Relaxed structures: amorphous Fe59P25Si9Ta7

A learned potential made each cell by melting and quenching, and DFT then relaxed it at 0 K.

A cell of the glass, with its volume free (Fe59P25Si9Ta7), relaxed in r2SCAN:
100
Lattice="10.7178 0 0 0 10.7178 0 0 0 10.7178" pbc="T T T"
Fe 1.559 5.649 0.027
Fe 3.278 8.118 0.138
Fe 7.745 5.942 0.352
Fe 4.855 10.343 0.53
Fe 8.049 2.179 0.621
Fe 0.883 7.804 0.726
Ta 8.897 8.424 0.658
Fe 9.773 4.366 0.762
Fe 3.768 3.884 0.889
Si 1.275 3.601 1.198
P 2.592 10.326 1.225
Fe 10.248 1.926 1.5
Si 8.647 0.077 1.556
P 6.372 0.966 1.713
P 3.049 6.404 1.663
Fe 5.289 5.736 1.824
Fe 4.31 1.84 1.938
Fe 0.265 10.167 1.86
P 6.952 7.233 2.047
Fe 6.649 9.483 2.117
Fe 1.934 1.598 2.301
P 8.537 3.63 2.424
Fe 4.673 8.002 2.432
Fe 2.178 8.512 2.549
Fe 1.038 5.811 2.56
P 5.106 3.714 2.943
Si 10.55 7.863 2.861
Fe 4.143 10.401 2.882
Fe 2.578 3.876 3.232
Fe 9.22 5.735 3.156
Fe 0.012 3.539 3.301
Fe 8.598 1.598 3.39
Fe 8.316 8.194 3.473
Si 0.146 1.2 3.718
P 3.336 1.567 4.116
Fe 7.01 4.083 4.056
Ta 5.901 1.351 4.224
P 7.869 10.276 4.186
Fe 10.183 9.72 4.259
P 3.456 8.928 4.422
Fe 1.857 10.55 4.415
Fe 5.165 5.718 4.466
Si 7.455 6.382 4.692
Fe 1.477 7.687 4.682
Ta 5.96 8.704 4.873
Fe 4.218 3.54 5.009
Fe 0.563 5.148 4.96
P 2.766 5.323 5.153
Fe 9.812 7.225 5.242
P 7.931 2.39 5.356
Fe 8.907 4.732 5.666
Fe 3.723 7.215 5.731
Fe 9.85 1.022 5.882
P 0.059 3.298 6.114
Fe 8.56 9.49 6.237
P 5.33 0.026 6.264
Si 1.525 0.903 6.367
Si 0.463 9.111 6.35
Ta 6.39 3.834 6.705
Fe 1.504 6.676 6.817
P 5.593 7.101 6.816
Fe 7.893 7.162 6.905
Ta 3.145 9.581 6.923
Fe 7.219 1.023 6.967
P 4.069 2.789 7.028
Fe 2.086 3.905 7.019
Fe 4.155 5.247 7.219
Fe 8.88 2.946 7.451
P 10.079 7.065 7.551
Fe 6.436 9.199 7.623
P 8.212 5.202 7.838
P 9.027 0.411 8.015
Fe 0.29 2.097 8.125
Fe 2.703 1.539 8.204
Fe 0.77 10.438 8.279
Fe 3.839 7.538 8.371
Fe 4.95 0.711 8.531
Fe 9.416 9.003 8.476
Ta 10.605 4.837 8.628
P 2.351 5.666 8.646
P 6.698 2.176 8.657
Fe 6.182 5.941 8.696
Fe 1.421 8.041 8.812
Fe 4.698 3.58 8.994
Si 7.677 7.768 9.214
P 4.856 9.286 9.277
Fe 7.746 3.881 9.529
Fe 2.116 3.493 9.635
Fe 2.784 10.154 9.618
P 9.787 2.777 9.93
Ta 7.178 10.413 9.936
Fe 4.056 5.82 10.129
Fe 9.692 0.51 10.154
P 0.247 9.468 10.201
Si 3.592 1.676 10.378
Fe 1.261 1.237 10.508
P 10.067 6.31 10.579
Fe 5.783 2.199 10.657
P 5.946 4.571 10.708
Fe 5.882 7.812 10.704

A cell of the glass, with its volume free (Fe59P25Si9Ta7), relaxed in r2SCAN:
100
Lattice="10.7073 0 0 0 10.7073 0 0 0 10.7073" pbc="T T T"
Ta 0.945 0.523 0.232
Fe 2.914 7.269 0.3
P 7.671 6.225 0.468
Ta 3.477 4.408 0.717
Fe 9.499 9.118 0.703
Fe 9.188 0.77 0.994
Fe 5.058 1.929 1.12
Fe 9.418 4.953 1.127
P 10.619 7.101 1.127
P 3.526 0.316 1.244
P 8.506 2.88 1.43
Fe 4.885 9.005 1.387
P 1.1 4.303 1.534
P 4.564 6.438 1.502
Ta 6.438 4.36 1.605
Si 1.917 8.984 1.824
Fe 2.519 2.172 1.916
Fe 10.69 2.461 1.908
Fe 7.069 10.168 1.855
Fe 6.457 7.142 2.199
Fe 1.996 6.447 2.405
Fe 6.832 1.75 2.699
P 9.104 10.014 2.792
Fe 0.54 0.146 2.88
Fe 10.523 8.265 2.949
Fe 4.835 0.242 3.153
Si 4.543 2.91 3.2
Si 9.577 6.173 3.214
Fe 3.889 7.842 3.182
Fe 4.679 5.264 3.37
Fe 8.411 3.785 3.521
P 6.052 8.807 3.535
Fe 2.43 4.116 3.551
Fe 0.05 4.252 3.651
P 7.131 5.641 3.717
P 1.308 2.081 3.831
Fe 8.093 7.493 4.438
Fe 7.349 10.391 4.424
Ta 1.904 8.924 4.484
Si 3.039 6.244 4.684
Fe 9.877 1.786 4.755
P 7.641 2.042 4.781
Fe 6.224 3.878 4.841
Fe 9.911 9.988 4.809
P 3.452 0.274 5.149
Fe 5.413 1.477 5.247
Fe 5.429 6.636 5.225
Si 10.412 7.756 5.171
Fe 4.805 9.332 5.252
P 1.059 5.141 5.427
Fe 3.823 3.964 5.527
Fe 1.333 0.604 5.598
Si 9.506 4.12 5.61
Fe 1.235 3.006 5.914
Fe 1.58 7.013 6.304
P 3.554 8.063 6.402
P 7.501 6.591 6.451
Fe 7.935 0.867 6.649
P 6.232 10.166 6.614
Ta 8.442 8.917 6.718
P 10.09 0.271 6.773
Fe 3.408 1.739 6.903
P 5.351 3.024 6.937
Fe 9.711 6.58 7.018
Fe 3.755 5.912 7.131
Fe 9.785 2.455 7.208
Fe 6.015 5.13 7.284
Fe 0.419 9.087 7.357
Fe 5.655 7.751 7.547
Fe 8.395 4.583 7.563
Fe 0.311 4.609 7.724
Fe 4.185 10.15 7.792
P 1.998 3.14 8.031
Fe 0.915 1.232 8.209
Fe 5.838 1.223 8.174
P 7.787 2.509 8.315
Fe 3.98 3.907 8.505
Si 0.806 6.889 8.482
Fe 2.934 7.92 8.495
Fe 6.875 9.522 8.644
P 1.985 10.11 8.749
Fe 7.636 6.824 8.824
Fe 9.507 0.223 9.11
Si 9.376 8.408 9.073
P 2.828 5.689 9.297
Si 9.562 5.524 9.421
Fe 5.214 6.099 9.625
P 4.96 8.46 9.639
Ta 3.439 1.552 9.694
Fe 7.388 4.436 9.766
Ta 9.797 2.89 9.862
P 5.377 3.419 10.144
Fe 0.811 8.511 10.119
Fe 1.492 3.074 10.236
Fe 5.428 10.658 10.339
Fe 3.169 9.528 10.448
P 7.68 10.563 10.404
Fe 7.14 2.046 10.533
Fe 0.909 5.665 10.496
Fe 7.102 8.331 10.701

A cell of the glass, with its volume free (Fe59P25Si9Ta7), relaxed in r2SCAN:
100
Lattice="10.6725 0 0 0 10.6725 0 0 0 10.6725" pbc="T T T"
Fe 6.552 0.099 0.327
Fe 5.995 4.353 0.46
Fe 0.794 5.796 0.749
Si 5.008 6.652 0.729
P 6.034 2.195 0.843
P 4.549 9.565 0.796
Fe 7.41 6.634 0.856
Fe 0.644 1.427 0.996
Fe 3.199 5.234 1.025
Fe 8.222 2.395 1.175
Fe 2.709 7.648 1.219
Si 10.184 3.692 1.269
Fe 0.248 8.353 1.497
Fe 2.295 10.05 1.645
Fe 9.002 10.496 1.58
Fe 4.197 2.982 1.867
P 8.125 8.487 1.938
Si 7.876 4.606 2.028
Fe 5.887 8.223 2.091
Fe 9.553 6.307 2.157
P 2.546 1.59 2.289
Fe 1.482 3.539 2.371
Ta 4.972 0.679 2.585
Fe 5.656 5.358 2.758
P 0.295 10.449 2.802
P 7.59 1.149 2.94
Fe 9.955 1.933 3.054
Fe 1.347 6.031 3.09
Fe 3.978 9.12 3.175
Si 3.261 4.572 3.294
Fe 3.76 6.811 3.353
Fe 9.592 8.778 3.531
Fe 7.639 6.655 3.719
Fe 7.147 9.7 3.692
Fe 7.57 3.276 3.844
Fe 1.572 8.384 3.782
P 5.332 3.329 3.895
Fe 2.337 0.066 4.032
Ta 9.911 4.411 4.098
Fe 3.413 2.314 4.329
P 10.158 6.876 4.399
P 5.702 7.953 4.375
Fe 6.099 1.34 4.738
Fe 0.048 0.117 5.045
Fe 8.61 1.195 4.963
Fe 1.642 3.916 5.094
Si 4.181 0.246 5.298
Fe 4.169 4.726 5.344
P 7.671 4.956 5.33
P 2.823 6.458 5.443
P 8.704 9.678 5.424
P 10.577 2.374 5.475
Fe 3.702 8.606 5.595
Fe 10.528 8.431 5.918
P 1.732 9.598 5.974
Fe 0.771 5.959 6.087
Fe 6.106 3.564 6.264
Fe 1.849 1.355 6.363
Fe 8.675 3.232 6.385
Fe 9.04 6.32 6.439
Ta 6.148 9.622 6.38
P 3.349 3.14 6.541
P 7.197 1.491 6.725
Si 5.16 5.843 7.051
P 7.06 7.312 7.083
Fe 4.993 1.542 7.158
Fe 0.695 3.396 7.512
Fe 2.6 5.038 7.54
Fe 2.12 7.634 7.548
Ta 9.51 0.95 7.644
Fe 8.571 9.022 7.578
Fe 7.426 4.993 7.712
Fe 3.14 10.451 7.695
P 4.33 8.394 7.807
P 10.332 7.651 7.907
Fe 0.679 9.77 8.022
P 9.313 3.959 8.342
Fe 7.149 0.125 8.518
Fe 5.028 4.032 8.524
Fe 3.205 2.329 8.575
Si 1.137 1.292 8.843
Fe 0.106 5.637 8.751
Fe 8.203 6.983 9.006
Fe 4.283 6.621 9.135
Si 4.934 0.451 9.196
Ta 7.159 2.639 9.201
P 6.352 5.768 9.521
Ta 6.181 8.542 9.503
P 2.246 6.044 9.633
Fe 3.14 9.135 9.726
Fe 9.888 2.464 9.801
Fe 0.97 7.865 9.822
Fe 9.204 9.147 9.895
Ta 1.48 3.643 10.09
P 8.675 0.699 10.151
P 3.934 3.437 10.413
Fe 8.704 4.769 10.407
Si 0.916 10.067 10.393
Fe 2.934 1.024 10.562
P 9.685 6.885 10.612

A cell of the glass, with its volume free (Fe59P25Si9Ta7), relaxed in r2SCAN:
100
Lattice="10.6946 0 0 0 10.6946 0 0 0 10.6946" pbc="T T T"
Fe 2.42 6.965 0.047
P 7.288 6.524 0.116
Fe 7.191 2.312 0.377
P 4.801 0.996 0.503
Fe 2.813 1.887 0.538
P 9.311 3.488 0.527
Fe 10.617 5.39 0.55
Fe 9.712 1.31 0.741
Si 1.253 0.277 0.756
Fe 4.87 5.752 0.94
P 0.194 7.577 0.862
Fe 9.796 9.621 0.93
Fe 5.839 9.964 1.303
Fe 7.768 4.852 1.357
P 4.255 8.279 1.384
Fe 0.808 2.942 1.509
P 5.839 3.754 1.68
P 1.593 5.226 1.927
Fe 8.958 7.122 1.929
Fe 1.823 8.883 1.874
Fe 3.529 3.874 1.964
P 7.835 9.107 2.044
Fe 6.248 7.371 2.163
Fe 3.516 0.174 2.305
Fe 3.148 6.725 2.503
Fe 8.518 0.333 2.931
P 9.725 2.177 2.883
Fe 0.759 0.574 3.02
P 6.167 0.622 3.074
P 2.576 2.152 3.118
Ta 9.921 4.608 3.063
Fe 10.321 9.043 3.303
Ta 7.252 2.865 3.47
Fe 4.959 5.168 3.494
Si 7.504 5.733 3.508
Ta 4.841 9.232 4.005
P 2.199 9.639 3.957
P 9.764 6.909 4.079
Fe 7.89 8.224 4.123
Ta 2.222 4.635 4.253
Fe 1.31 7.485 4.257
Fe 4.499 1.325 4.459
Si 3.625 6.982 4.678
Fe 5.931 6.987 4.895
Fe 9.745 1.628 5.091
P 8.942 10.008 5.095
Fe 7.191 0.628 5.206
Fe 1.986 1.863 5.284
Fe 8.66 4.041 5.347
P 0.355 3.408 5.385
Si 6.318 4.607 5.373
Fe 0.506 10.338 5.402
Fe 10.664 5.56 5.545
Si 3.923 3.283 5.601
Fe 8.032 6.309 5.849
P 5.237 10.588 6.095
Fe 4.254 5.454 6.241
P 1.924 6.291 6.242
Fe 2.212 8.624 6.216
Fe 6.014 2.484 6.276
Ta 9.955 8.097 6.381
Ta 7.04 8.849 6.592
P 2.206 0.13 6.831
Si 8.259 2.216 6.811
Fe 4.365 7.867 6.889
Fe 3.859 1.496 7.188
Fe 2.022 3.933 7.201
Fe 9.064 0.094 7.269
Fe 0.385 1.602 7.309
P 6.104 6.503 7.26
Fe 10.111 3.725 7.451
Fe 7.478 4.425 7.533
P 9.588 5.885 7.473
Fe 6.647 0.65 7.885
Fe 4.562 3.765 7.943
Fe 0.569 9.645 7.899
Fe 4.473 9.978 8.096
Fe 2.677 6.278 8.301
Fe 7.868 6.932 8.543
Si 2.669 8.546 8.669
Si 8.956 8.984 8.718
P 6.408 2.699 8.766
Si 0.769 5.134 9.01
Fe 2.123 0.481 9.126
Fe 8.721 2.407 9.118
P 2.874 2.601 9.064
Fe 10.493 7.256 9.172
P 10.378 0.556 9.359
Fe 8.965 4.919 9.506
P 4.171 5.333 9.538
Fe 6.393 4.874 9.648
Ta 5.149 7.653 9.612
Fe 0.564 2.802 9.675
P 6.062 9.965 9.663
Fe 8.118 0.188 9.919
Fe 0.982 9.124 10.14
Fe 4.778 3.151 10.465
Fe 2.394 4.435 10.562
Fe 7.634 8.588 10.581
Fe 3.506 9.84 10.574
